Relaxed structures: Fm-3m RbI(100) on Pm-3m RbAu(100)

5 cells of RbI(100) on 8 of RbAu(100), with [031] along [011]; the film is strained by −1.1% and −1.1% in the plane and +0.4% along its normal. The learned potential PET-MAD placed the film on the substrate, for up to three pairs of terminations. DFT then relaxed up to 6 Å on each side of the interface, with the rest of the substrate held and the rest of the film rigid, and the same atoms of each slab alone.

The interface (48 Au, 25 I and 73 Rb atoms), relaxed in r2SCAN+rVV10:
146
Lattice="8.093 8.093 0 -8.093 8.093 0 0 0 56" pbc="T T F"
Au 2.018 2.019 7.489
Au -2.028 6.066 7.489
Au 6.065 6.066 7.489
Au 2.018 10.113 7.489
Rb 0.005 4.049 9.147
Rb -4.042 8.095 9.147
Rb 4.051 8.095 9.147
Rb 0.005 12.142 9.147
Rb -0.001 8.09 9.15
Rb -4.048 12.136 9.15
Rb 4.045 12.136 9.15
Rb -0.001 16.183 9.15
Au 2.018 6.073 11.143
Au -2.028 10.119 11.143
Au 6.065 10.119 11.143
Au 2.018 14.166 11.143
Au 2.018 2.022 11.224
Au -2.029 6.069 11.224
Au 6.064 6.069 11.224
Au 2.018 10.115 11.224
Rb 0 0 13.17
Rb -4.046 4.046 13.17
Rb 0 4.046 13.17
Rb 4.046 4.046 13.17
Rb -4.046 8.093 13.17
Rb 0 8.093 13.17
Rb 4.046 8.093 13.17
Rb 0 12.139 13.17
Au -2.023 2.023 15.193
Au 2.023 2.023 15.193
Au -6.07 6.07 15.193
Au -2.023 6.07 15.193
Au 2.023 6.07 15.193
Au 6.07 6.07 15.193
Au -2.023 10.116 15.193
Au 2.023 10.116 15.193
Rb 0 0 17.216
Rb -4.046 4.046 17.216
Rb 0 4.046 17.216
Rb 4.046 4.046 17.216
Rb -4.046 8.093 17.216
Rb 0 8.093 17.216
Rb 4.046 8.093 17.216
Rb 0 12.139 17.216
Au -2.023 2.023 19.239
Au 2.023 2.023 19.239
Au -6.07 6.07 19.239
Au -2.023 6.07 19.239
Au 2.023 6.07 19.239
Au 6.07 6.07 19.239
Au -2.023 10.116 19.239
Au 2.023 10.116 19.239
Rb 0 0 21.263
Rb -4.046 4.046 21.263
Rb 0 4.046 21.263
Rb 4.046 4.046 21.263
Rb -4.046 8.093 21.263
Rb 0 8.093 21.263
Rb 4.046 8.093 21.263
Rb 0 12.139 21.263
Au -2.023 2.023 23.286
Au 2.023 2.023 23.286
Au -6.07 6.07 23.286
Au -2.023 6.07 23.286
Au 2.023 6.07 23.286
Au 6.07 6.07 23.286
Au -2.023 10.116 23.286
Au 2.023 10.116 23.286
Rb 0 0 25.309
Rb -4.046 4.046 25.309
Rb 0 4.046 25.309
Rb 4.046 4.046 25.309
Rb -4.046 8.093 25.309
Rb 0 8.093 25.309
Rb 4.046 8.093 25.309
Rb 0 12.139 25.309
Au 2.071 6.016 27.3
Au -6.092 6.138 27.323
Au -2.03 6.068 27.344
Au 6.052 6.081 27.304
Au -1.979 10.146 27.308
Au 5.998 10.08 27.313
Au -6.056 10.108 27.372
Au 2.038 10.109 27.368
Rb -0.032 3.958 29.232
Rb 0.093 8.041 29.23
Rb -3.993 8.178 29.265
Rb 3.963 12.176 29.254
Rb 4.048 7.963 29.422
Rb 7.959 8.094 29.384
Rb -3.923 12.154 29.399
Rb -0.014 12.265 29.351
Au -5.979 6.233 30.898
Au -1.827 10.011 30.921
Au 5.91 10.238 30.936
Au 1.892 5.886 30.963
I -1.989 14.153 32.197
Rb 2.969 4.517 33.812
Rb -1.914 6.042 33.768
Rb -6.857 7.568 33.815
Rb 4.628 9.231 33.833
Rb -0.411 10.975 33.789
I -0.186 2.811 33.899
I 1.292 7.814 33.921
I -3.689 9.261 33.904
I 2.941 12.402 33.886
Rb -0.278 2.817 37.483
I 2.959 4.463 37.494
I -1.937 6.032 37.498
I -6.838 7.604 37.496
Rb 1.276 7.696 37.492
Rb -3.595 9.249 37.483
I 4.584 9.231 37.505
I -0.368 10.937 37.483
Rb 2.939 12.47 37.475
Rb -1.941 14.128 37.607
I -0.32 2.787 41.16
Rb 2.917 4.406 41.16
Rb -1.939 6.025 41.16
Rb -6.795 7.643 41.16
I 1.298 7.643 41.16
I -3.557 9.262 41.16
Rb 4.536 9.262 41.16
Rb -0.32 10.88 41.16
I 2.917 12.499 41.16
I -1.939 14.118 41.16
Rb -0.309 2.797 44.834
I 2.913 4.409 44.827
I -1.942 6.028 44.827
I -6.798 7.646 44.827
Rb 1.31 7.653 44.834
Rb -3.546 9.271 44.834
I 4.532 9.265 44.827
I -0.324 10.883 44.827
Rb 2.928 12.509 44.834
Rb -1.927 14.127 44.834
I -0.319 2.792 48.505
Rb 2.92 4.41 48.483
Rb -1.936 6.029 48.483
Rb -6.792 7.647 48.483
I 1.3 7.647 48.505
I -3.556 9.266 48.505
Rb 4.538 9.266 48.483
Rb -0.318 10.884 48.483
I 2.918 12.503 48.505
I -1.937 14.122 48.505

The strained slab of Fm-3m RbI(100) alone (25 I and 25 Rb atoms), relaxed in r2SCAN+rVV10:
50
Lattice="8.093 8.093 0 -8.093 8.093 0 0 0 28" pbc="T T F"
I -0.323 2.815 6.657
Rb 2.914 4.43 6.71
Rb -1.938 6.047 6.691
Rb -6.795 7.668 6.717
I 1.295 7.678 6.664
I -3.559 9.293 6.65
Rb 4.535 9.286 6.693
Rb -0.319 10.906 6.711
I 2.913 12.532 6.659
I -1.941 14.148 6.657
Rb -0.319 2.776 10.333
I 2.924 4.401 10.349
I -1.935 6.02 10.345
Rb 1.305 7.63 10.338
Rb -3.55 9.258 10.333
I 4.539 9.252 10.344
Rb 2.927 12.487 10.335
Rb -1.93 14.105 10.331
I -6.783 7.639 10.352
I -0.311 10.88 10.352
I -0.32 2.773 14.005
Rb 2.917 4.392 14.005
Rb -1.938 6.011 14.005
Rb -6.794 7.629 14.005
I 1.299 7.629 14.005
I -3.557 9.248 14.005
Rb 4.536 9.248 14.005
Rb -0.32 10.866 14.005
I 2.917 12.485 14.005
I -1.938 14.104 14.005
Rb -0.308 2.783 17.679
I 2.914 4.395 17.672
I -1.942 6.014 17.672
I -6.798 7.632 17.672
Rb 1.31 7.639 17.679
Rb -3.546 9.257 17.679
I 4.533 9.251 17.672
I -0.323 10.869 17.672
Rb 2.929 12.495 17.679
Rb -1.927 14.113 17.679
I -0.318 2.777 21.35
Rb 2.92 4.396 21.328
Rb -1.936 6.015 21.328
Rb -6.791 7.633 21.328
I 1.3 7.633 21.35
I -3.555 9.252 21.35
Rb 4.539 9.252 21.328
Rb -0.317 10.87 21.328
I 2.919 12.489 21.35
I -1.937 14.108 21.35

The interface (48 Au, 25 I and 73 Rb atoms), relaxed in r2SCAN+rVV10:
146
Lattice="8.093 8.093 0 -8.093 8.093 0 0 0 56" pbc="T T F"
Rb 0.006 8.079 7.283
Rb -4.04 12.125 7.283
Rb 4.052 12.125 7.283
Rb 0.006 16.172 7.283
Au -2.017 2.019 9.065
Au 2.012 2.031 9.065
Au -6.064 6.065 9.065
Au -2.034 6.078 9.065
Au 2.029 6.065 9.065
Au 6.059 6.078 9.065
Au -2.017 10.112 9.065
Au 2.012 10.125 9.065
Rb -0.004 4.046 10.963
Rb -4.051 8.093 10.963
Rb 4.042 8.093 10.963
Rb -0.004 12.139 10.963
Rb 0 8.088 11.103
Rb -4.046 12.135 11.103
Rb 4.047 12.135 11.103
Rb 0 16.181 11.103
Au -2.023 2.023 13.034
Au 2.023 2.023 13.034
Au -6.07 6.07 13.034
Au -2.023 6.07 13.034
Au 2.023 6.07 13.034
Au 6.07 6.07 13.034
Au -2.023 10.116 13.034
Au 2.023 10.116 13.034
Rb 0 0 15.057
Rb -4.046 4.046 15.057
Rb 0 4.046 15.057
Rb 4.046 4.046 15.057
Rb -4.046 8.093 15.057
Rb 0 8.093 15.057
Rb 4.046 8.093 15.057
Rb 0 12.139 15.057
Au -2.023 2.023 17.081
Au 2.023 2.023 17.081
Au -6.07 6.07 17.081
Au -2.023 6.07 17.081
Au 2.023 6.07 17.081
Au 6.07 6.07 17.081
Au -2.023 10.116 17.081
Au 2.023 10.116 17.081
Rb 0 0 19.104
Rb -4.046 4.046 19.104
Rb 0 4.046 19.104
Rb 4.046 4.046 19.104
Rb -4.046 8.093 19.104
Rb 0 8.093 19.104
Rb 4.046 8.093 19.104
Rb 0 12.139 19.104
Au -2.023 2.023 21.127
Au 2.023 2.023 21.127
Au -6.07 6.07 21.127
Au -2.023 6.07 21.127
Au 2.023 6.07 21.127
Au 6.07 6.07 21.127
Au -2.023 10.116 21.127
Au 2.023 10.116 21.127
Rb 0 0 23.151
Rb -4.046 4.046 23.151
Rb 0 4.046 23.151
Rb 4.046 4.046 23.151
Rb -4.046 8.093 23.151
Rb 0 8.093 23.151
Rb 4.046 8.093 23.151
Rb 0 12.139 23.151
Au -2.023 2.023 25.174
Au 2.023 2.023 25.174
Au -6.07 6.07 25.174
Au -2.023 6.07 25.174
Au 2.023 6.07 25.174
Au 6.07 6.07 25.174
Au -2.023 10.116 25.174
Au 2.023 10.116 25.174
Rb 0.022 0.023 27.046
Rb 0.025 8.152 26.988
Rb -0.01 3.915 27.057
Rb -3.929 8.104 27.12
Rb 3.924 8.107 27.122
Rb 0.024 12.261 27.111
Rb -4.031 12.096 27.676
Rb 4.05 12.097 27.787
Au 1.497 6.073 29.117
Au -1.473 6.165 29.134
Au 6.116 6.504 29.122
Au -6.078 6.662 29.324
Au 1.523 10.046 29.334
Au -1.39 10.118 29.284
Au 6.133 9.398 29.469
Au -6.146 9.541 29.504
Rb -0.123 3.696 30.763
Rb -3.425 8.122 30.83
Rb 3.551 7.835 30.896
Rb 0.047 12.693 30.882
Rb -6.786 8.108 32.75
I 2.999 12.989 33.736
I 6.338 6.37 33.768
Rb 3.196 4.646 33.921
I 1.607 7.921 34.025
Rb 4.78 9.789 33.961
Rb -1.688 6.333 34.051
I -3.41 9.503 34.1
Rb -0.131 11.064 34.142
I -0.047 3.115 34.213
Rb 6.399 6.469 37.541
Rb 3.102 12.971 37.53
I 3.182 4.814 37.594
I -1.695 6.414 37.638
I -6.596 8.054 37.625
I 4.744 9.723 37.59
Rb -0.056 3.173 37.746
Rb 1.55 8.029 37.671
Rb -3.386 9.63 37.692
I -0.117 11.265 37.667
I -0.098 3.201 41.292
Rb 3.139 4.82 41.292
Rb -1.717 6.439 41.292
I 6.376 6.439 41.292
Rb -6.573 8.057 41.292
I 1.52 8.057 41.292
I -3.335 9.676 41.292
Rb 4.758 9.676 41.292
Rb -0.098 11.294 41.292
I 3.139 12.913 41.292
Rb -0.087 3.211 44.966
I 3.136 4.823 44.959
I -1.72 6.442 44.959
Rb 6.388 6.448 44.966
I -6.576 8.06 44.959
Rb 1.532 8.067 44.966
Rb -3.324 9.685 44.966
I 4.754 9.679 44.959
I -0.102 11.297 44.959
Rb 3.15 12.923 44.966
I -0.097 3.206 48.637
Rb 3.142 4.824 48.615
Rb -1.714 6.443 48.615
I 6.378 6.443 48.637
Rb -6.57 8.061 48.615
I 1.522 8.061 48.637
I -3.334 9.68 48.637
Rb 4.76 9.68 48.615
Rb -0.095 11.298 48.615
I 3.141 12.917 48.637
